Relaxed structures: C2/m Ga2O3(100) on F-43m ZnTe(100)

2 cells of Ga2O3(100) on 2 of ZnTe(100), with [010] along [001]; the film is strained by +4.8% and +0.1% in the plane and −2.6% along its normal. The learned potential PET-MAD placed the film on the substrate, for up to three pairs of terminations. DFT then relaxed up to 6 Å on each side of the interface, with the rest of the substrate held and the rest of the film rigid, and the same atoms of each slab alone.

The interface (32 Ga, 48 O, 12 Te and 12 Zn atoms), relaxed in r2SCAN+rVV10:
104
Lattice="4.303 4.303 0 -4.303 4.303 0 0 0 53.76" pbc="T T F"
Zn -0.003 0.005 7.144
Te 0.002 2.439 7.191
Te 0.004 6.177 7.188
Zn -2.15 2.154 8.783
Zn -2.147 6.455 8.781
Te -2.165 4.304 10.318
Te 2.165 4.303 10.318
Zn 0 0 11.843
Zn 0 4.303 11.843
Te 0 2.151 13.364
Te 0 6.455 13.364
Zn -2.151 2.151 14.886
Zn 2.151 2.151 14.886
Te -2.151 4.303 16.407
Te 2.151 4.303 16.407
Zn 0 0 17.928
Zn 0 4.303 17.928
Te -0.006 2.164 19.444
Te -0.002 6.444 19.441
Zn 2.147 2.205 20.966
Zn 2.143 6.407 20.977
Te -2.346 4.313 22.488
Te 2.425 4.302 22.532
Zn 0.044 4.304 23.238
O -0.179 4.443 25.255
O -2.046 6.309 25.403
O 1.84 6.641 25.362
Ga -2.326 4.338 25.49
O 0.012 8.488 25.454
Ga -0.113 6.542 25.643
Ga 3.077 5.435 26.133
Ga 1.018 3.227 26.161
O -0.124 2.203 27.17
O 2.027 4.349 27.203
O -2.203 4.294 27.416
O -0.063 6.429 27.499
Ga -1.186 5.381 28.484
Ga 0.998 7.566 28.462
Ga -0.023 2.096 29.108
Ga 2.143 4.239 29.119
O 1.926 2.291 29.215
O 4.093 4.45 29.214
O 0.025 4.186 29.293
O 2.188 6.352 29.287
O -0.148 2.235 31.075
O 2.003 4.386 31.075
O -2.104 4.155 31.155
Ga -0.149 4.347 31.233
O 0.048 6.307 31.155
Ga 2.002 6.499 31.233
Ga 1.022 1.048 31.966
Ga 3.173 3.2 31.966
O 2.061 2.161 33.003
O 4.213 4.312 33.003
O -0.036 4.252 33.14
O 2.116 6.403 33.14
Ga -1.146 3.211 34.176
Ga 1.005 5.362 34.176
Ga -2.129 6.367 34.91
Ga 0.022 8.518 34.91
O -2.325 4.407 34.986
O -0.173 6.559 34.986
O 0.026 2.027 35.067
O 2.177 4.178 35.067
O 2.008 2.23 36.86
O 0.052 4.151 36.94
O 4.159 4.382 36.86
O 2.203 6.303 36.94
Ga -0.145 2.192 37.017
Ga 2.006 4.343 37.017
Ga -1.126 5.347 37.751
Ga 1.026 7.498 37.751
O -2.237 4.308 38.788
O -0.086 6.459 38.788
O -0.031 2.096 38.924
O 2.12 4.247 38.924
Ga 1.009 3.207 39.961
Ga 3.161 5.358 39.961
Ga -2.125 4.211 40.695
Ga 0.027 6.362 40.695
O -0.169 4.403 40.771
O 1.983 6.555 40.771
O -2.122 6.325 40.851
O 0.03 8.477 40.851
O -2.299 4.365 42.637
O -0.147 6.517 42.637
O 0.103 1.957 42.695
O 2.255 4.109 42.695
Ga 2.048 2.164 42.832
Ga 4.199 4.316 42.832
Ga -1.094 3.156 43.436
Ga 1.058 5.308 43.436
O -0.046 4.26 44.444
O 2.105 6.411 44.444
O -2.162 6.377 44.767
O -0.011 8.528 44.767
Ga -3.246 5.309 45.821
Ga -1.094 7.46 45.821
Ga -0.027 4.239 46.328
Ga 2.125 6.39 46.328
O -0.186 2.247 46.576
O -2.01 4.074 46.599
O 1.966 4.399 46.576
O 0.141 6.225 46.599

The strained slab of C2/m Ga2O3(100) alone (32 Ga and 48 O atoms), relaxed in r2SCAN+rVV10:
80
Lattice="4.303 4.303 0 -4.303 4.303 0 0 0 34.56" pbc="T T F"
O -0.25 4.485 6.662
O -2.075 6.31 6.682
O 1.902 6.636 6.662
O 0.076 8.462 6.682
Ga -2.236 4.319 6.923
Ga -0.084 6.471 6.923
Ga 0.985 3.249 7.431
Ga 3.137 5.4 7.431
O -0.097 2.18 8.485
O 2.054 4.332 8.485
O -2.219 4.303 8.804
O -0.067 6.455 8.804
Ga -1.169 5.405 9.813
Ga 0.982 7.557 9.813
Ga -0.011 2.093 10.419
Ga 2.14 4.245 10.419
O 1.934 2.301 10.547
O 4.085 4.452 10.547
O 0.037 4.193 10.605
O 2.189 6.344 10.605
O -0.142 2.235 12.391
O 2.01 4.386 12.391
O -2.098 4.156 12.471
Ga -0.143 4.348 12.548
O 0.054 6.307 12.471
Ga 2.008 6.499 12.548
Ga 1.028 1.048 13.282
Ga 3.179 3.2 13.282
O 2.067 2.161 14.319
O 4.219 4.312 14.319
O -0.03 4.252 14.455
O 2.122 6.404 14.455
Ga -1.14 3.211 15.492
Ga 1.011 5.363 15.492
Ga -2.123 6.367 16.226
Ga 0.029 8.518 16.226
O -2.319 4.408 16.302
O -0.167 6.559 16.302
O 0.032 2.027 16.382
O 2.183 4.178 16.382
O 2.014 2.231 18.176
O 4.165 4.382 18.176
Ga -0.139 2.192 18.333
O 0.058 4.151 18.256
Ga 2.013 4.343 18.333
O 2.209 6.303 18.256
Ga -1.119 5.347 19.067
Ga 1.032 7.498 19.067
O -2.231 4.308 20.103
O -0.08 6.46 20.103
O -0.025 2.096 20.24
O 2.126 4.248 20.24
Ga 1.016 3.207 21.277
Ga 3.167 5.358 21.277
Ga -2.119 4.211 22.01
Ga 0.033 6.362 22.01
O -0.163 4.403 22.087
O 1.989 6.555 22.087
O -2.116 6.326 22.167
O 0.036 8.477 22.167
O 0.11 1.957 24.011
O 2.261 4.109 24.011
O -2.293 4.365 23.953
O -0.141 6.517 23.953
Ga 2.054 2.165 24.147
Ga 4.205 4.316 24.147
Ga -1.088 3.156 24.752
Ga 1.064 5.308 24.752
O -0.04 4.26 25.76
O 2.111 6.412 25.76
O -2.156 6.377 26.082
O -0.005 8.528 26.082
Ga -3.24 5.309 27.137
Ga -1.088 7.46 27.137
Ga -0.021 4.239 27.644
Ga 2.131 6.39 27.644
O -0.18 2.247 27.892
O -2.004 4.074 27.915
O 1.972 4.399 27.892
O 0.147 6.226 27.915

The interface (32 Ga, 48 O, 12 Te and 12 Zn atoms), relaxed in r2SCAN+rVV10:
104
Lattice="4.303 4.303 0 -4.303 4.303 0 0 0 56" pbc="T T F"
Te 0.006 6.438 6.512
Zn -1.569 6.461 8.439
Zn 1.576 6.464 8.444
Te -2.152 4.312 9.835
Te 2.153 4.307 9.833
Zn 0 0.021 11.373
Zn 0.001 4.281 11.371
Te 0 2.151 12.885
Te 0 6.455 12.885
Zn -2.151 2.151 14.406
Zn 2.151 2.151 14.406
Te -2.151 4.303 15.927
Te 2.151 4.303 15.927
Zn 0 0 17.449
Zn 0 4.303 17.449
Te 0 2.151 18.97
Te 0 6.455 18.97
Zn -2.135 6.451 20.473
Zn 2.127 6.453 20.499
Te -2.109 4.319 22.023
Te 2.194 4.282 22.02
Zn 0.071 0.566 23.436
Zn 0.074 3.733 23.434
Te -0.374 2.151 25.305
O 0.507 4.017 28.246
O -4.126 4.32 28.22
O -1.96 6.485 28.225
O -1.657 1.848 28.269
Ga 0.358 2.011 28.452
Ga 2.494 4.164 28.495
Ga -2.894 3.095 29.008
Ga -0.735 5.248 29.004
O -1.825 4.184 30.052
O 0.325 6.333 30.061
O 0.364 1.998 30.345
O 2.513 4.147 30.37
Ga -0.736 0.954 31.365
Ga 1.407 3.095 31.37
Ga -1.737 4.093 31.984
Ga 0.418 6.241 31.987
O -1.938 2.147 32.108
O 0.21 4.295 32.11
O -3.838 4.044 32.168
O -1.689 6.19 32.169
O 0.479 1.853 34.033
O 2.631 4.005 34.033
O -1.868 4.235 33.953
O 0.284 6.387 33.953
Ga -4.021 4.197 34.11
Ga -1.869 6.348 34.11
Ga -0.698 3.049 34.844
Ga 1.453 5.2 34.844
O -1.81 2.01 35.881
O 0.342 4.162 35.881
O -3.907 4.101 36.017
O -1.756 6.253 36.017
Ga -2.866 5.212 37.054
Ga -0.715 7.363 37.054
Ga -1.697 1.913 37.788
Ga 0.454 4.064 37.788
O 0.259 2.105 37.864
O -1.694 4.028 37.944
O 2.41 4.257 37.864
O 0.457 6.179 37.944
O -1.863 2.08 39.738
O 0.288 4.231 39.738
O -3.819 4 39.818
O -1.668 6.152 39.818
Ga -1.865 4.192 39.895
Ga 0.287 6.344 39.895
Ga -0.694 0.893 40.629
Ga 1.458 3.045 40.629
O 0.346 2.006 41.665
O 2.497 4.157 41.665
O -1.751 4.097 41.802
O 0.4 6.248 41.802
Ga -2.862 3.056 42.839
Ga -0.71 5.207 42.839
Ga 0.458 1.909 43.572
Ga 2.61 4.06 43.572
O -4.04 4.252 43.649
O -1.889 6.404 43.649
O -1.69 1.872 43.729
O 0.462 4.023 43.729
O 0.285 2.063 45.514
O 2.436 4.215 45.514
O -1.616 3.958 45.573
O 0.535 6.109 45.573
Ga -1.824 2.014 45.709
Ga 0.328 4.165 45.709
Ga -2.814 5.157 46.314
Ga -0.662 7.308 46.314
O -3.918 4.109 47.322
O -1.766 6.261 47.322
O -1.731 1.923 47.644
O 0.421 4.075 47.644
Ga -0.663 3.006 48.699
Ga 1.489 5.158 48.699
Ga -3.898 4.088 49.206
Ga -1.747 6.239 49.206
O 0.573 1.772 49.477
O 2.724 3.923 49.477
O -1.906 4.248 49.454
O 0.246 6.399 49.454
